Relaxed surfaces of NaGeLiP2 (P2/m)

Miller indices refer to the conventional cell with roughly a = 7.0 Å, b = 3.9 Å, c = 6.8 Å, beta = 90.5°. A slab's termination, or an adsorbate's site, needn't be the most stable one. Unless it was free, the lattice is the bulk crystal's, which may come from another functional.

A (11-1) slab (8 Ge, 8 Li, 8 Na and 16 P atoms), relaxed in r2SCAN:
40
Lattice="8.1029 0 0 -1.9143 7.8997 0 0 0 25.8308" pbc="T T F"
Li 3.592 0.781 7.356
Ge 2.209 4.781 7.898
P 1.902 2.554 7.969
P 0.626 6.427 8.123
Na -0.893 3.762 8.266
Na 6.094 7.881 8.323
P 4.354 5.146 8.374
P 5.6 1.448 8.571
Ge 4.018 2.915 9.192
Li 3.009 7.088 9.285
Li 1.465 2.291 10.414
Ge 0.484 6.31 10.54
P 0.018 4.125 11.147
P -1.169 7.893 11.156
Na 6.249 1.435 11.367
Na 5.333 5.363 11.366
P 3.689 2.91 11.578
P 2.554 6.632 11.62
Li 3.025 0.584 12.306
Ge 2.058 4.468 12.292
Li -0.429 3.73 13.525
Ge -1.377 7.746 13.538
P 6.23 5.582 14.211
P 7.01 1.405 14.253
Na 4.45 2.879 14.464
Na 3.451 6.851 14.465
P 2.577 0.19 14.684
P 1.851 4.322 14.675
Ge 0.197 5.904 15.291
Li 1.131 2.024 15.417
Li 5.775 5.126 16.545
Ge 6.68 1.4 16.639
P 5.099 2.866 17.26
Na 2.69 4.333 17.508
P 4.43 7.068 17.457
Na 3.489 0.553 17.565
P 0.055 5.787 17.708
P 0.694 1.761 17.861
Ge -1.528 7.433 17.932
Li 7.107 3.533 18.475
